Relaxed point defects in Nb3C2 (R-3c)

Each is one defect in a periodic cell, named by the atoms that it adds and removes. Nearby atoms may have rearranged, and its site needn't be the most stable one. Unless it was free, the lattice is the bulk crystal's, which may come from another functional.

Cu in place of one Nb atom (C24CuNb35), relaxed in r2SCAN:
60
Lattice="-2.737 7.901 -5.0147 -5.474 6.3208 5.0147 5.474 6.3208 5.0147" pbc="T T T"
Nb -1.772 9.458 -3.724
C -2.756 7.868 -2.645
Nb -3.576 9.407 -1.271
Nb -0.885 11.085 -1.278
Nb -0.884 4.709 -1.226
Cu -0.824 7.908 -1.248
Nb -3.7 12.65 -1.24
C 0.002 6.376 -0.127
C -2.733 11.04 -0.12
C 0.003 3.148 0.128
C -2.75 7.934 0.139
C -0.008 12.624 0.106
C -5.491 12.654 0.122
Nb -1.769 6.334 1.217
Nb 0.95 11.033 1.244
Nb -7.358 12.602 1.248
Nb -1.857 12.601 1.249
Nb -4.569 14.295 1.246
Nb 0.851 14.256 1.235
Nb -1.854 3.122 1.254
Nb 0.896 4.75 1.284
Nb 0.9 7.823 1.255
Nb -4.618 7.865 1.274
Nb -1.882 9.519 1.262
Nb -4.527 11.087 1.263
C 2.741 4.733 2.391
C -2.728 4.757 2.392
C -5.486 9.498 2.403
C -0.012 9.47 2.382
C -2.746 14.218 2.406
C -0.002 6.306 2.616
C -2.741 11.064 2.626
C 2.744 11.082 2.63
C -5.472 15.742 2.629
C 0.01 15.805 2.63
Nb -3.625 6.282 3.763
Nb 1.847 6.27 3.758
Nb -0.887 7.946 3.754
Nb 4.583 7.949 3.772
Nb -3.7 9.479 3.764
Nb 1.776 9.478 3.75
Nb -0.885 11.028 3.758
Nb -3.655 12.674 3.757
Nb 1.899 12.716 3.783
Nb -0.964 14.226 3.76
Nb -3.651 15.771 3.761
Nb -0.885 17.424 3.762
C -2.734 7.91 4.901
C 2.727 7.904 4.897
C 0.009 12.643 4.894
C -2.739 17.38 4.893
C 0.009 9.484 5.118
C -2.748 14.224 5.113
Nb -1.832 9.457 6.236
Nb 0.956 7.905 6.268
Nb 0.894 11.112 6.271
Nb -1.782 12.645 6.271
Nb -1.856 15.842 6.268
C -0.007 12.645 7.645
Nb -0.961 11.06 8.772

Cu in place of one C atom (C23CuNb36), relaxed in r2SCAN:
60
Lattice="-2.737 7.901 -5.0147 -5.474 6.3208 5.0147 5.474 6.3208 5.0147" pbc="T T T"
Cu -2.735 7.899 -2.644
Nb -0.88 4.71 -1.255
Nb -0.901 11.112 -1.264
Nb -0.834 7.962 -1.131
Nb -3.732 9.517 -1.13
C 0.011 6.303 -0.102
C -2.72 11.078 -0.108
C -2.735 7.899 0.043
C -0.016 3.192 0.09
C -5.453 12.645 0.099
C -0.019 12.61 0.09
Nb 1.056 1.754 1.189
Nb -1.848 9.51 1.25
Nb -7.226 12.431 1.194
Nb -1.866 12.594 1.249
Nb 0.695 14.256 1.189
Nb -1.862 3.116 1.267
Nb 0.896 4.803 1.251
Nb -1.785 6.329 1.255
Nb -4.565 7.854 1.258
Nb 0.881 7.866 1.251
Nb -4.504 11.039 1.255
Nb 0.969 11.051 1.268
Nb -4.588 14.276 1.259
C -2.737 4.744 2.396
C 2.745 4.757 2.396
C -5.465 9.469 2.4
C -0.003 9.482 2.39
C -2.75 14.218 2.386
C -0.011 6.327 2.612
C 2.729 11.022 2.631
C -2.732 11.064 2.611
C -5.44 15.816 2.622
C -0.02 15.814 2.622
Nb 1.828 6.272 3.738
Nb -3.694 9.504 3.74
Nb -0.958 14.206 3.747
Nb -0.896 17.429 3.742
Nb -0.963 4.753 3.76
Nb -3.632 6.284 3.757
Nb -0.897 7.945 3.758
Nb 4.59 7.941 3.761
Nb 1.768 9.447 3.761
Nb -0.898 11.017 3.76
Nb -3.617 12.685 3.757
Nb -3.596 15.769 3.759
Nb 1.835 12.542 3.888
C -2.717 7.921 4.89
C 2.719 7.907 4.896
C -0.027 12.643 4.924
C -2.738 17.357 4.906
C 0.004 9.482 5.114
C -2.732 14.217 5.116
Nb 0.927 7.91 6.271
Nb -1.814 9.466 6.276
Nb 0.891 11.103 6.278
Nb -1.772 12.652 6.274
Nb -1.841 15.798 6.28
C 0.001 12.642 7.651
Nb -0.962 11.064 8.777
